Relaxed surfaces of GeSiSe3 (C2/m)

Miller indices refer to the conventional cell with roughly a = 12.1 Å, b = 3.7 Å, c = 12.7 Å, beta = 90.6°. A slab's termination, or an adsorbate's site, needn't be the most stable one. Unless it was free, the lattice is the bulk crystal's, which may come from another functional.

A (001) slab (2 Ge, 6 Se and 2 Si atoms), relaxed in r2SCAN+rVV10:
10
Lattice="3.6269 0 0 -1.8135 5.9716 0 0 0 23.522" pbc="T T F"
Se -0.001 1.845 6.935
Si 1.811 1.368 8.302
Se -0.005 5.029 8.502
Se 1.815 2.277 10.345
Ge 1.809 4.796 10.319
Ge 0.005 1.175 13.203
Se -0.002 3.694 13.177
Se 1.818 0.943 15.021
Si 0.002 4.604 15.22
Se 1.815 4.126 16.587

A (001) slab (2 Ge, 6 Se and 2 Si atoms), relaxed in r2SCAN+rVV10:
10
Lattice="3.6269 0 0 -1.8135 5.9716 0 0 0 22.7384" pbc="T T F"
Se -0.003 3.92 6.922
Ge 0.001 1.429 7.013
Se 1.814 1.159 8.807
Si -0.002 4.807 8.962
Se 1.811 4.333 10.333
Se 0.003 1.858 12.406
Si 1.815 1.384 13.776
Se -0.001 5.032 13.931
Ge 1.813 4.762 15.725
Se 1.817 2.271 15.817
